Relaxed structures from a DFT study of an O vacancy near the interface of amorphous HfO2 on amorphous In2O3

They can include metastable forms and reference structures, such as a clean host or a free molecule. Learned potentials proposed many of the starting structures, and made any amorphous part.

A reaction's end (H2Hf40In52O157, charge +2), relaxed in r2SCAN:
251
Lattice="11 0 0 0 11 0 0 0 26.2338" pbc="T T T"
O 10.889 9.502 0.009
Hf 7.723 8.148 0.228
Hf 5.545 5.511 0.317
O 9.526 7.18 0.294
O 5.831 9.482 0.255
O 10.973 4.584 0.411
O 3.858 6.478 0.526
In 9.831 0.24 0.632
O 1.064 0.852 0.553
In 1.778 5.717 0.636
O 7.728 0.879 0.737
O 2.712 3.701 0.986
O 2.788 9.704 1.105
In 5.722 0.363 1.38
In 0.758 2.914 1.386
In 4.301 8.315 1.412
O 3.778 1.296 1.58
O 6.485 7.212 1.643
O 8.658 9.372 1.672
O 9.902 2.004 1.871
In 10.712 8.363 1.909
In 7.924 2.873 2.029
O 5.559 4.637 2.091
O 1.506 7.307 2.101
In 2.12 0.177 2.437
O 6.088 2.046 2.623
In 4.173 3.098 2.684
O 1.002 4.811 2.882
O 8.208 4.699 3.123
O 0.185 10.229 3.074
O 5.615 10.189 3.221
O 1.368 1.987 3.277
In 7.477 9.198 3.334
In 6.436 5.978 3.449
O 4.249 7.515 3.398
In 10.131 5.376 3.598
O 9.984 7.489 3.737
In 2.346 6.481 3.805
In 10.292 1.444 3.893
O 8.249 1.964 4.062
O 3.483 4.545 4.169
In 6.326 0.968 4.539
O 7.119 7.603 4.514
O 2.68 10.58 4.475
O 4.331 2.028 4.63
In 1.554 3.644 4.642
O 10.408 3.455 4.741
In 4.226 9.075 4.836
In 0.789 9.632 5.045
O 7.853 10.419 4.972
O 2.22 8.082 5.306
In 8.26 3.631 5.396
O 6.366 5.047 5.407
O 1.256 5.622 5.571
In 8.918 7.555 5.645
O 10.697 0.496 5.687
O 9.201 5.527 5.679
In 4.763 3.742 5.804
In 3.184 0.909 6.092
O 6.682 2.43 6.171
O 5.101 10.729 6.152
O 1.82 2.602 6.429
O 10.341 8.915 6.477
O 4.598 7.937 6.626
In 8.971 10.6 6.661
In 10.732 4.958 6.993
In 2.587 6.76 7.01
In 5.99 6.36 7.107
O 7.543 7.911 7.208
O 4.148 5.22 7.256
O 9.635 3.125 7.43
In 0.31 1.614 7.509
O 4.198 2.358 7.459
O 1.876 10.916 7.531
In 6.002 1.379 7.804
In 5.722 9.351 7.829
O 1.524 5.046 8.145
O 7.402 10.786 8.13
O 10.071 6.503 8.304
O 10.116 0.107 8.387
In 2.939 3.637 8.51
In 0.294 9.231 8.523
O 7.249 5.203 8.603
O 1.705 7.715 8.652
O 4.719 10.962 8.97
In 8.248 7.167 9.08
O 5.854 7.685 9.121
O 1.489 2.188 9.339
In 8.656 3.517 9.304
In 2.656 0.36 9.493
O 6.6 2.446 9.533
In 0.648 6.065 9.73
O 9.487 8.866 9.744
O 10.386 4.376 10.034
In 8.667 10.836 10.013
In 5.971 4.545 10.149
O 3.985 4.203 10.208
O 1.223 10.092 10.296
O 9.279 1.828 10.615
In 5.584 0.904 10.758
O 6.589 10.034 10.958
In 0.341 2.869 11.075
In 5.776 8.047 11.143
O 7.817 7.256 11.219
O 3.607 1.077 11.251
O 7.724 4.298 11.309
O 0.328 7.21 11.436
O 1.621 4.855 11.519
O 5.589 5.983 11.732
O 3.4 7.645 11.657
In 1.632 8.825 11.814
In 9.519 8.255 11.879
In 3.59 5.337 12.038
O 8.898 10.293 12.136
In 8.272 2.628 12.393
O 6.615 1.342 12.483
H 3.821 7.945 12.48
O 1.072 1.737 12.739
In 7.565 5.788 12.84
In 3.123 2.156 12.944
O 10.206 3.683 12.856
In 0.156 5.53 12.952
H 2.674 9.86 13.005
O 4.46 3.679 13.145
O 5.441 8.792 13.219
In 6.951 10.373 13.154
O 0.073 8.988 13.335
O 9.395 6.737 13.447
In 10.091 10.781 13.767
O 9.23 1.631 13.992
O 7.255 3.711 14.203
O 3.904 6.079 14.164
O 1.545 4.059 14.26
Hf 0.189 2.644 14.526
O 3.675 1.037 14.594
O 6.466 6.269 14.618
O 0.764 6.473 14.743
O 8.779 9.298 14.709
In 2.291 10.441 14.715
Hf 5.352 4.338 14.855
Hf 4.834 7.902 14.962
O 6.918 0.329 15.109
O 0.521 0.528 15.101
Hf 10.482 7.992 15.193
Hf 2.394 5.51 15.538
Hf 7.972 2.245 15.59
O 1.313 8.838 15.631
O 9.723 3.586 15.653
O 4.01 9.689 15.776
O 3.607 3.886 15.943
O 6.413 8.473 15.955
Hf 4.967 0.626 16.158
O 5.924 2.595 16.195
O 9.263 6.453 16.27
O 3.419 7.171 16.395
O 9.166 0.81 16.518
Hf 8.091 10.053 16.534
O 0.962 2.422 16.556
Hf 7.291 6.793 16.595
O 5.791 5.33 16.757
O 10.094 9.325 16.897
Hf 9.458 4.649 17.308
Hf 0.134 0.772 17.385
O 1.73 5.039 17.38
Hf 2.255 8.493 17.395
O 8.069 3.172 17.48
O 6.253 10.694 17.474
O 3.69 1.112 17.589
Hf 2.596 3.11 17.656
O 7.935 8.322 17.842
O 1.547 10.396 17.842
Hf 6.293 3.947 18.055
O 0.672 7.457 18.078
O 7.739 5.558 18.298
O 4.446 3.382 18.548
O 10.652 4.408 18.806
O 8.499 10.39 18.782
O 1.536 1.66 18.927
Hf 9.963 8.602 18.859
O 10.116 1.546 19.012
O 3.226 9.039 19.136
Hf 6.589 9.664 19.149
O 5.872 7.814 19.346
Hf 2.963 0.134 19.374
Hf 1.239 5.805 19.386
O 2.174 3.878 19.63
O 3.159 6.291 19.553
O 9.082 7.189 19.939
O 4.99 10.684 19.934
Hf 0.279 2.897 20.143
O 6.147 4.463 20.095
Hf 7.17 6.396 20.267
O 10.513 9.912 20.26
Hf 8.971 0.587 20.419
Hf 4.127 3.63 20.531
Hf 4.049 7.676 20.508
O 7.226 1.786 20.579
O 0.518 7.438 20.599
O 3.694 1.673 20.778
O 7.233 10.217 21.047
O 0.329 4.899 21.172
O 1.957 10.722 21.189
O 9.618 2.455 21.331
O 8.469 5.105 21.294
O 5.492 6.674 21.514
Hf 5.666 0.753 21.564
Hf 0.875 9.083 21.747
Hf 7.476 3.469 21.839
Hf 9.932 6.51 21.852
O 1.129 2.446 21.984
O 3.235 4.704 21.961
O 7.82 7.561 22.012
O 2.799 8.05 22.037
O 5.402 2.822 22.155
O 9.342 0.108 22.371
O 10.031 8.506 22.64
O 4.272 10.901 22.723
Hf 2.505 1.046 22.816
Hf 8.075 9.543 22.889
Hf 1.356 4.427 23.017
O 6.478 4.784 23.173
O 0.685 6.448 23.178
Hf 10.258 1.756 23.288
Hf 6.501 6.802 23.409
O 6.8 0.319 23.486
O 8.246 2.777 23.517
Hf 4.46 4.392 23.614
O 6.178 8.833 23.63
O 0.839 0.563 23.807
O 3.015 2.811 23.8
O 1.172 9.012 23.829
O 9.245 6.264 23.908
O 10.793 3.628 23.995
O 4.587 6.427 23.994
Hf 2.634 7.292 24.023
O 2.53 5.213 24.484
Hf 5.038 10.29 24.542
Hf 10.481 7.862 24.704
O 8.591 9.003 24.801
O 3.158 0.434 24.858
O 3.531 8.909 24.917
O 9.373 1.095 25.01
Hf 7.447 1.762 25.101
In 9.415 4.702 25.298
O 6.91 6.552 25.432
O 4.995 3.886 25.509
Hf 1.79 10.105 25.548
O 5.499 1.128 25.563
O 1.274 7.33 25.607
In 3.553 2.253 25.869
O 7.856 3.579 26.178

A reaction's end (H2Hf40In52O157, charge +2), relaxed in r2SCAN:
251
Lattice="11 0 0 0 11 0 0 0 26.2338" pbc="T T T"
O 10.893 9.498 0
Hf 7.724 8.146 0.223
O 5.842 9.483 0.248
Hf 5.538 5.515 0.317
O 9.532 7.177 0.288
O 10.989 4.58 0.388
O 3.858 6.489 0.528
In 9.843 0.237 0.646
O 1.065 0.848 0.553
In 1.782 5.72 0.634
O 7.736 0.877 0.744
O 2.719 3.701 0.982
O 2.796 9.698 1.104
In 5.726 0.361 1.381
In 0.76 2.917 1.384
In 4.318 8.319 1.437
O 3.78 1.294 1.577
O 6.472 7.219 1.645
O 8.651 9.358 1.675
O 9.901 2.01 1.881
In 10.701 8.352 1.903
In 7.922 2.874 2.03
O 5.558 4.634 2.088
O 1.498 7.3 2.101
In 2.119 0.172 2.437
O 6.088 2.041 2.634
In 4.175 3.091 2.683
O 0.985 4.797 2.872
O 0.171 10.228 3.041
O 8.217 4.716 3.072
O 5.596 10.178 3.211
O 1.363 1.983 3.273
In 7.459 9.188 3.334
O 4.233 7.518 3.42
In 6.452 5.961 3.451
In 10.123 5.383 3.6
In 2.337 6.477 3.806
O 10.012 7.508 3.771
In 10.287 1.466 3.905
O 8.239 1.986 4.082
O 3.48 4.532 4.162
O 7.127 7.588 4.511
O 2.641 10.57 4.486
In 6.304 0.961 4.554
O 4.314 2.007 4.637
In 1.559 3.636 4.631
O 10.415 3.463 4.777
In 4.194 9.066 4.867
In 0.736 9.598 5.003
O 7.825 10.43 4.958
O 2.192 8.081 5.317
In 8.232 3.614 5.437
O 6.354 5.023 5.411
O 1.248 5.62 5.548
O 9.164 5.516 5.638
O 10.686 0.487 5.681
In 8.904 7.543 5.685
In 4.748 3.72 5.81
In 3.155 0.889 6.109
O 6.654 2.398 6.206
O 5.047 10.693 6.176
O 1.802 2.586 6.42
O 10.314 8.93 6.48
In 8.942 10.615 6.648
O 4.555 7.917 6.669
In 10.707 4.921 6.926
In 2.561 6.767 7.019
In 5.961 6.34 7.13
O 4.116 5.206 7.239
O 7.493 7.902 7.209
O 9.59 3.113 7.419
In 0.292 1.622 7.509
O 4.165 2.343 7.474
O 1.846 10.918 7.595
In 5.966 1.382 7.87
In 5.687 9.341 7.872
O 1.495 5.044 8.101
O 7.368 10.782 8.104
O 9.972 6.452 8.228
O 10.076 0.14 8.381
In 2.937 3.664 8.52
In 0.299 9.315 8.506
O 7.211 5.19 8.611
O 1.643 7.732 8.669
O 4.697 10.968 9.043
In 8.188 7.186 9.105
O 5.868 7.706 9.181
O 1.482 2.21 9.344
In 8.633 3.507 9.306
In 2.65 0.402 9.555
O 6.58 2.422 9.6
In 0.543 6.052 9.63
O 9.501 8.862 9.698
O 10.367 4.363 10.014
In 8.607 10.827 9.988
O 3.985 4.256 10.188
In 5.979 4.527 10.198
O 1.216 10.119 10.37
O 9.288 1.822 10.618
In 5.561 0.881 10.878
O 6.658 10.058 10.956
In 0.338 2.89 11.066
O 7.82 7.319 11.244
In 5.65 8.065 11.226
O 3.567 1.102 11.348
O 7.778 4.307 11.303
O 0.284 7.109 11.368
O 1.636 4.767 11.549
In 1.768 8.568 11.544
O 3.508 7.58 11.571
O 5.649 5.951 11.771
In 9.574 8.277 11.838
In 3.602 5.415 12.007
O 9.033 10.317 12.078
In 8.292 2.634 12.404
O 6.679 1.312 12.544
O 0.955 1.613 12.715
In 7.606 5.835 12.813
O 10.232 3.679 12.873
In 0.169 5.519 12.917
In 3.036 2.22 13.039
O 4.472 3.669 13.116
O 0.286 9.021 13.187
In 7.171 10.354 13.189
O 5.618 8.871 13.258
In 10.573 10.991 13.259
O 9.462 6.797 13.437
H 3.058 8.371 13.582
O 9.272 1.578 13.98
O 7.288 3.746 14.182
O 1.633 3.904 14.242
O 3.981 6.008 14.202
H 2.584 8.373 14.187
O 3.653 1.034 14.625
Hf 0.139 2.643 14.59
O 6.521 6.315 14.589
O 0.81 6.441 14.688
O 8.847 9.293 14.679
Hf 5.369 4.363 14.803
Hf 4.859 7.929 14.878
O 6.976 0.355 15.121
O 0.438 0.54 15.105
Hf 10.511 8.05 15.092
In 2.276 10.685 15.409
Hf 2.424 5.471 15.512
Hf 7.997 2.265 15.56
O 9.74 3.64 15.649
O 1.35 8.8 15.615
O 4.097 9.714 15.825
O 3.637 3.862 15.95
O 6.397 8.491 15.967
Hf 5.075 0.643 16.142
O 5.961 2.611 16.174
O 9.311 6.512 16.25
O 3.408 7.158 16.361
Hf 7.31 6.829 16.539
Hf 8.165 10.082 16.48
O 9.149 0.884 16.579
O 0.939 2.369 16.602
O 5.811 5.36 16.714
O 10.175 9.458 16.917
Hf 9.47 4.711 17.308
Hf 0.053 0.73 17.435
O 8.084 3.232 17.448
O 1.73 5.019 17.352
Hf 2.262 8.389 17.42
O 6.323 10.74 17.478
O 3.727 1.125 17.552
Hf 2.612 3.091 17.642
O 1.695 10.438 17.614
O 7.99 8.363 17.795
Hf 6.301 3.983 18.014
O 0.641 7.431 18.083
O 7.747 5.605 18.275
O 4.462 3.393 18.533
O 10.653 4.414 18.809
Hf 9.957 8.608 18.835
O 8.544 10.394 18.807
O 1.535 1.602 18.956
O 10.102 1.575 19.037
Hf 6.635 9.664 19.117
O 3.155 9.047 19.15
O 5.891 7.821 19.318
Hf 2.999 0.136 19.354
Hf 1.239 5.786 19.39
O 3.15 6.341 19.485
O 2.191 3.863 19.61
O 9.077 7.213 19.941
O 5.007 10.641 19.92
Hf 0.295 2.892 20.148
O 6.167 4.465 20.074
O 10.605 9.918 20.193
Hf 7.177 6.398 20.257
Hf 8.969 0.6 20.436
Hf 4.16 3.617 20.517
Hf 4.066 7.686 20.488
O 7.242 1.784 20.584
O 0.533 7.408 20.609
O 3.742 1.655 20.739
O 7.247 10.216 21.039
O 0.347 4.882 21.171
O 1.999 10.717 21.192
O 9.633 2.461 21.349
O 8.483 5.106 21.28
O 5.497 6.68 21.498
Hf 5.679 0.737 21.552
Hf 0.903 9.074 21.724
Hf 7.493 3.471 21.837
Hf 9.941 6.511 21.848
O 3.252 4.696 21.937
O 1.15 2.435 21.98
O 7.827 7.558 22.014
O 2.818 8.038 22.022
O 5.417 2.818 22.143
O 9.372 0.09 22.362
O 10.047 8.506 22.619
O 4.29 10.907 22.724
Hf 2.512 1.034 22.819
Hf 8.082 9.537 22.885
Hf 1.37 4.418 23.013
O 6.487 4.786 23.157
O 0.692 6.438 23.179
Hf 10.268 1.75 23.297
Hf 6.508 6.801 23.408
O 6.817 0.313 23.482
O 8.253 2.773 23.519
Hf 4.47 4.389 23.602
O 6.184 8.83 23.625
O 0.852 0.561 23.815
O 3.03 2.808 23.791
O 1.184 9.009 23.814
O 9.252 6.263 23.903
O 10.805 3.622 23.989
O 4.596 6.426 23.983
Hf 2.644 7.29 24.015
O 2.546 5.21 24.471
Hf 5.048 10.287 24.544
Hf 10.492 7.861 24.694
O 8.598 8.992 24.793
O 3.167 0.43 24.861
O 3.54 8.909 24.905
O 9.381 1.083 25.013
Hf 7.458 1.756 25.103
In 9.421 4.7 25.292
O 6.913 6.545 25.432
O 5.002 3.89 25.5
Hf 1.798 10.095 25.547
O 5.509 1.128 25.562
O 1.285 7.335 25.6
In 3.562 2.254 25.866
O 7.869 3.568 26.171

A reaction's end (H2Hf40In52O157, charge +2), relaxed in HSE06:
251
Lattice="11 0 0 0 11 0 0 0 26.2338" pbc="T T T"
O 10.887 9.507 0.025
Hf 7.705 8.141 0.25
Hf 5.466 5.57 0.304
O 9.509 7.211 0.346
O 5.789 9.494 0.287
O 10.952 4.555 0.433
In 9.821 0.232 0.643
O 1.043 0.868 0.551
O 3.778 6.515 0.561
O 7.73 0.85 0.739
In 1.719 5.722 0.724
O 2.689 3.704 0.985
O 2.758 9.749 1.101
In 0.75 2.882 1.346
In 5.713 0.39 1.381
In 4.239 8.349 1.426
O 3.775 1.331 1.591
O 6.41 7.223 1.64
O 8.618 9.357 1.715
O 9.886 1.987 1.89
In 10.677 8.383 1.924
In 7.933 2.888 2.011
O 5.538 4.672 2.075
O 1.47 7.354 2.126
In 2.102 0.204 2.434
O 6.103 2.079 2.613
In 4.18 3.133 2.67
O 1.007 4.881 2.896
O 8.251 4.749 3
O 0.173 10.244 3.061
O 5.59 10.273 3.245
O 1.344 2.022 3.26
In 7.398 9.247 3.342
In 6.525 5.949 3.408
O 4.143 7.648 3.428
In 10.122 5.39 3.589
In 2.308 6.553 3.835
O 10.047 7.497 3.79
In 10.28 1.524 3.909
O 8.241 2.065 4.105
O 3.483 4.561 4.161
In 6.316 1.03 4.538
O 7.153 7.597 4.455
O 2.622 10.628 4.495
O 4.34 2.056 4.638
In 1.567 3.685 4.611
O 10.43 3.512 4.758
In 4.157 9.132 4.895
In 0.733 9.662 5.01
O 7.807 10.481 4.956
O 6.38 5.046 5.394
O 2.166 8.141 5.389
In 8.261 3.639 5.501
O 1.295 5.653 5.595
In 8.914 7.57 5.626
O 10.656 0.533 5.672
O 9.189 5.542 5.666
In 4.76 3.768 5.793
In 3.152 0.958 6.089
O 6.66 2.425 6.225
O 5.013 10.727 6.199
O 1.792 2.643 6.4
O 10.305 8.976 6.475
In 8.92 10.654 6.636
O 4.57 7.946 6.674
In 10.742 4.997 6.958
In 2.596 6.804 7.037
In 5.988 6.366 7.11
O 4.14 5.247 7.221
O 7.532 7.885 7.168
O 9.613 3.18 7.418
In 0.29 1.668 7.48
O 4.154 2.389 7.477
O 1.838 0.002 7.566
In 5.942 1.393 7.857
In 5.687 9.372 7.872
O 7.353 10.794 8.089
O 1.532 5.16 8.16
O 10.054 6.496 8.297
O 10.048 0.204 8.353
In 2.954 3.736 8.512
In 0.265 9.396 8.457
O 7.229 5.202 8.599
O 1.718 7.843 8.732
O 4.691 10.981 9.049
In 8.22 7.199 9.055
O 5.918 7.744 9.155
O 1.478 2.296 9.317
In 8.624 3.468 9.313
In 2.665 0.533 9.51
O 6.588 2.42 9.576
In 0.522 6.002 9.748
O 9.527 8.901 9.675
O 10.352 4.331 10.001
In 8.605 10.819 10.002
O 4.014 4.339 10.158
In 6.012 4.535 10.186
O 1.268 10.183 10.274
O 9.291 1.79 10.634
In 2.15 8.461 10.785
In 5.591 0.873 10.876
O 6.709 10.068 10.931
In 0.333 2.902 11.073
O 7.893 7.284 11.174
In 5.791 8.039 11.223
O 3.613 1.236 11.272
O 7.795 4.258 11.289
O 0.483 7.287 11.379
O 1.629 4.852 11.52
O 3.702 7.531 11.509
O 5.736 5.923 11.774
In 9.637 8.219 11.791
In 3.658 5.417 12.01
O 9.077 10.245 12.117
In 8.306 2.624 12.427
O 6.729 1.265 12.526
O 0.99 1.625 12.661
In 7.641 5.796 12.799
O 10.263 3.669 12.864
In 3.075 2.239 13.023
In 0.228 5.511 12.986
H 2.411 9.694 12.961
O 4.485 3.694 13.093
In 10.587 0.057 13.223
In 7.204 10.332 13.221
O 9.479 6.692 13.333
H 0.938 8.749 13.269
O 5.72 8.829 13.253
O 0.009 8.96 13.418
O 9.299 1.559 13.975
O 7.293 3.668 14.187
O 1.628 3.934 14.209
O 3.959 6.022 14.163
O 3.695 1.048 14.572
Hf 0.176 2.627 14.596
O 6.54 6.249 14.585
In 2.373 10.388 14.621
Hf 5.391 4.326 14.814
O 0.782 6.443 14.762
Hf 4.851 7.892 14.847
O 8.736 9.108 14.815
O 0.595 0.518 15.017
O 6.987 0.313 15.138
Hf 10.446 8.007 15.306
Hf 2.436 5.492 15.53
Hf 7.997 2.202 15.576
O 1.304 8.848 15.635
O 9.735 3.581 15.655
O 4.043 9.683 15.689
O 3.642 3.864 15.928
Hf 4.993 0.593 16.132
O 6.252 8.372 16.076
O 5.953 2.564 16.172
O 9.298 6.43 16.285
O 3.394 7.168 16.326
O 9.21 0.821 16.543
Hf 8.153 10.063 16.537
O 0.959 2.385 16.567
Hf 7.286 6.784 16.56
O 5.817 5.296 16.712
O 10.154 9.387 16.965
Hf 9.449 4.635 17.321
Hf 0.152 0.707 17.382
O 1.77 5.005 17.366
Hf 2.259 8.468 17.373
O 8.072 3.154 17.463
O 6.283 10.672 17.461
O 3.717 1.07 17.567
Hf 2.624 3.073 17.637
O 7.979 8.314 17.809
O 1.58 10.359 17.871
Hf 6.297 3.926 18.023
O 0.671 7.428 18.058
O 7.731 5.541 18.284
O 4.464 3.341 18.543
O 10.671 4.373 18.788
O 8.51 10.362 18.811
O 1.577 1.631 18.916
Hf 9.977 8.575 18.897
O 10.166 1.48 19.026
O 3.264 9.006 19.113
Hf 6.605 9.636 19.128
Hf 2.987 0.099 19.364
Hf 1.251 5.773 19.366
O 5.897 7.79 19.376
O 2.195 3.852 19.612
O 3.155 6.286 19.552
O 5.015 10.658 19.932
O 9.056 7.173 19.957
Hf 0.31 2.859 20.126
O 6.156 4.434 20.082
Hf 7.163 6.365 20.282
O 10.516 9.884 20.296
Hf 8.992 0.553 20.437
Hf 4.147 3.591 20.523
Hf 4.051 7.662 20.511
O 7.25 1.757 20.61
O 0.491 7.427 20.573
O 3.713 1.635 20.785
O 0.342 4.872 21.147
O 7.239 10.185 21.054
O 1.977 10.677 21.192
O 9.66 2.406 21.329
O 8.475 5.078 21.307
O 5.483 6.652 21.534
Hf 5.687 0.717 21.562
Hf 0.88 9.048 21.764
Hf 7.471 3.449 21.85
O 3.256 4.667 21.944
Hf 9.934 6.489 21.858
O 1.155 2.421 21.975
O 7.821 7.52 22.048
O 2.794 8.023 22.044
O 5.416 2.799 22.148
O 9.343 0.075 22.393
O 10.028 8.47 22.658
O 4.289 10.886 22.734
Hf 2.534 1.03 22.799
Hf 8.068 9.514 22.898
Hf 1.369 4.407 22.983
O 0.71 6.428 23.131
O 6.475 4.768 23.179
Hf 10.277 1.721 23.282
Hf 6.479 6.787 23.426
O 6.804 0.287 23.502
O 8.267 2.743 23.511
Hf 4.454 4.375 23.614
O 6.169 8.815 23.65
O 0.869 0.528 23.794
O 3.04 2.788 23.798
O 9.293 6.223 23.948
O 1.151 8.971 23.858
O 10.823 3.589 23.988
Hf 2.606 7.263 24.045
O 4.587 6.408 24.057
O 2.541 5.187 24.435
Hf 5.029 10.277 24.56
Hf 10.46 7.844 24.73
O 8.573 8.974 24.817
O 3.17 0.443 24.868
O 3.496 8.913 24.925
O 9.397 1.07 25.015
Hf 7.469 1.721 25.096
In 9.441 4.626 25.271
O 4.981 3.903 25.525
O 6.898 6.545 25.451
Hf 1.774 10.134 25.526
O 5.508 1.128 25.569
O 1.226 7.24 25.606
In 3.569 2.265 25.869
O 7.907 3.514 26.159

A reaction's end (H2Hf40In52O157, charge +2), relaxed in HSE06:
251
Lattice="11 0 0 0 11 0 0 0 26.2338" pbc="T T T"
O 10.879 9.507 0.024
Hf 5.476 5.558 0.312
O 9.505 7.21 0.347
Hf 7.701 8.142 0.254
O 5.784 9.494 0.293
O 10.954 4.552 0.418
O 1.036 0.865 0.556
O 3.787 6.505 0.559
In 9.817 0.232 0.652
O 7.723 0.855 0.747
In 1.723 5.713 0.699
O 2.689 3.698 0.983
O 2.753 9.738 1.105
In 5.708 0.384 1.39
In 0.744 2.886 1.355
In 4.24 8.342 1.424
O 3.769 1.323 1.594
O 6.415 7.215 1.644
O 8.612 9.358 1.718
O 9.883 1.988 1.9
In 10.674 8.373 1.923
In 7.927 2.882 2.014
O 5.543 4.66 2.081
O 1.462 7.327 2.117
In 2.097 0.195 2.437
O 6.099 2.069 2.624
In 4.181 3.122 2.67
O 0.993 4.845 2.878
O 8.252 4.746 2.988
O 0.174 10.226 3.052
O 1.335 2.006 3.262
O 5.588 10.262 3.25
In 6.53 5.944 3.411
O 4.144 7.639 3.423
In 7.401 9.239 3.352
In 10.121 5.387 3.579
In 2.312 6.538 3.819
O 10.045 7.495 3.794
In 10.276 1.528 3.922
O 8.238 2.064 4.109
O 3.482 4.555 4.152
In 6.304 1.018 4.544
O 7.151 7.59 4.466
O 2.616 10.613 4.496
O 4.325 2.046 4.638
In 1.577 3.667 4.598
O 10.439 3.513 4.787
In 4.153 9.12 4.897
In 0.725 9.64 5.001
O 7.801 10.481 4.96
O 6.368 5.034 5.39
O 2.166 8.126 5.378
In 8.234 3.631 5.5
O 9.163 5.529 5.632
O 1.292 5.644 5.559
In 8.912 7.556 5.645
O 10.652 0.513 5.668
In 4.748 3.755 5.794
In 3.143 0.938 6.095
O 6.641 2.413 6.223
O 5.004 10.716 6.204
O 1.78 2.61 6.384
O 10.302 8.965 6.475
In 8.914 10.642 6.64
O 4.566 7.938 6.68
In 10.731 4.938 6.882
In 2.588 6.777 7.013
In 5.984 6.359 7.107
O 4.134 5.239 7.217
O 7.521 7.885 7.179
O 9.589 3.148 7.401
In 0.287 1.647 7.479
O 4.144 2.382 7.47
O 1.826 10.967 7.578
In 5.931 1.387 7.861
In 5.678 9.364 7.885
O 1.516 5.097 8.1
O 7.343 10.787 8.09
O 10.004 6.435 8.229
O 10.041 0.193 8.354
In 0.276 9.397 8.444
In 2.955 3.713 8.53
O 7.226 5.205 8.586
O 1.686 7.787 8.704
O 4.676 10.991 9.05
In 8.216 7.195 9.068
O 5.913 7.744 9.179
O 1.487 2.253 9.315
In 8.627 3.449 9.298
In 2.656 0.487 9.54
O 6.578 2.421 9.573
In 0.473 5.946 9.647
O 9.536 8.891 9.663
O 10.37 4.266 9.992
In 8.579 10.806 10.001
O 4.04 4.332 10.144
In 6.033 4.543 10.182
O 1.285 10.11 10.286
O 9.276 1.775 10.613
In 2.083 8.338 10.776
In 5.559 0.904 10.882
O 6.659 10.089 10.925
In 0.345 2.835 11.073
O 7.923 7.306 11.199
In 5.788 8.042 11.245
O 3.578 1.196 11.329
O 7.823 4.269 11.269
O 0.431 7.148 11.302
O 1.685 4.757 11.49
O 3.675 7.529 11.567
O 5.747 5.925 11.771
In 9.692 8.265 11.788
In 3.677 5.389 12.007
O 9.008 10.273 12.112
In 8.317 2.616 12.4
O 6.691 1.311 12.533
O 0.962 1.562 12.679
O 10.279 3.655 12.845
In 7.674 5.804 12.793
In 0.26 5.475 12.871
H 2.904 9.993 12.948
In 3.037 2.249 13.079
O 4.5 3.677 13.097
H 2.284 9.582 13.089
In 7.17 10.374 13.2
In 10.594 10.969 13.233
O 9.537 6.702 13.339
O 5.722 8.847 13.262
O 0.084 8.969 13.284
O 9.293 1.558 13.959
O 7.322 3.737 14.143
O 1.69 3.832 14.188
O 4.002 6.015 14.185
Hf 0.161 2.609 14.59
O 6.588 6.305 14.557
O 3.623 1.059 14.651
O 0.842 6.343 14.651
Hf 5.417 4.367 14.787
Hf 4.854 7.917 14.869
O 8.781 9.088 14.928
Hf 10.52 7.937 14.978
O 7.018 0.336 15.13
O 0.454 0.52 15.073
In 2.259 10.611 15.336
Hf 8.013 2.263 15.539
Hf 2.459 5.458 15.51
O 9.757 3.61 15.635
O 1.266 8.761 15.644
O 4.103 9.721 15.651
O 3.669 3.866 15.938
Hf 5.075 0.642 16.116
O 5.975 2.603 16.125
O 6.215 8.366 16.141
O 9.349 6.437 16.228
O 3.367 7.174 16.33
Hf 7.35 6.831 16.517
O 9.18 0.945 16.578
O 0.981 2.36 16.566
Hf 8.232 10.132 16.572
O 5.846 5.349 16.672
O 10.256 9.715 17.176
Hf 9.476 4.682 17.294
O 1.756 5.014 17.347
Hf 0.079 0.695 17.448
O 8.068 3.234 17.425
Hf 2.207 8.373 17.414
O 6.31 10.701 17.456
O 3.788 1.128 17.568
Hf 2.626 3.073 17.62
O 1.801 10.441 17.565
O 8.07 8.365 17.781
Hf 6.305 3.998 18.003
O 0.604 7.416 18.109
O 7.746 5.607 18.265
O 4.469 3.411 18.529
O 10.665 4.382 18.794
O 1.55 1.576 18.934
Hf 9.969 8.609 18.909
O 8.459 10.413 18.874
O 10.123 1.522 19.064
O 3.153 9.022 19.143
Hf 6.597 9.655 19.123
Hf 3.013 0.116 19.334
Hf 1.225 5.764 19.389
O 5.892 7.806 19.357
O 3.127 6.327 19.512
O 2.186 3.838 19.598
O 4.999 10.639 19.928
O 9.035 7.212 19.989
Hf 0.299 2.865 20.137
O 6.17 4.459 20.074
Hf 7.164 6.388 20.28
O 10.559 9.922 20.28
Hf 8.959 0.587 20.471
Hf 4.155 3.603 20.51
Hf 4.041 7.675 20.502
O 7.236 1.778 20.629
O 0.487 7.425 20.606
O 3.741 1.642 20.746
O 7.202 10.199 21.081
O 0.339 4.871 21.154
O 2 10.692 21.191
O 8.471 5.098 21.312
O 9.648 2.434 21.36
O 5.472 6.674 21.523
Hf 5.674 0.726 21.565
Hf 0.889 9.065 21.761
Hf 7.468 3.472 21.862
O 3.248 4.675 21.931
Hf 9.925 6.509 21.87
O 1.154 2.425 21.976
O 2.796 8.029 22.041
O 5.405 2.819 22.148
O 7.807 7.537 22.069
O 9.332 0.082 22.406
O 10.025 8.489 22.66
O 4.284 10.904 22.741
Hf 2.518 1.031 22.8
Hf 8.054 9.524 22.911
Hf 1.365 4.41 22.989
O 0.707 6.429 23.141
O 6.465 4.785 23.177
Hf 10.267 1.731 23.299
Hf 6.457 6.803 23.427
O 6.795 0.303 23.517
O 8.253 2.761 23.528
Hf 4.445 4.379 23.608
O 6.158 8.829 23.663
O 0.858 0.532 23.795
O 3.032 2.794 23.794
O 1.152 8.98 23.854
O 10.818 3.596 23.991
O 9.294 6.234 23.955
O 4.566 6.416 24.035
Hf 2.599 7.269 24.04
O 2.534 5.189 24.443
Hf 5.019 10.288 24.568
Hf 10.458 7.854 24.732
O 8.568 8.981 24.825
O 3.158 0.446 24.872
O 3.493 8.917 24.927
O 9.388 1.082 25.027
Hf 7.457 1.729 25.105
In 9.43 4.633 25.274
O 6.886 6.552 25.448
O 4.979 3.904 25.516
Hf 1.77 10.13 25.535
O 5.497 1.132 25.583
O 1.228 7.257 25.608
In 3.563 2.267 25.869
O 7.892 3.527 26.168
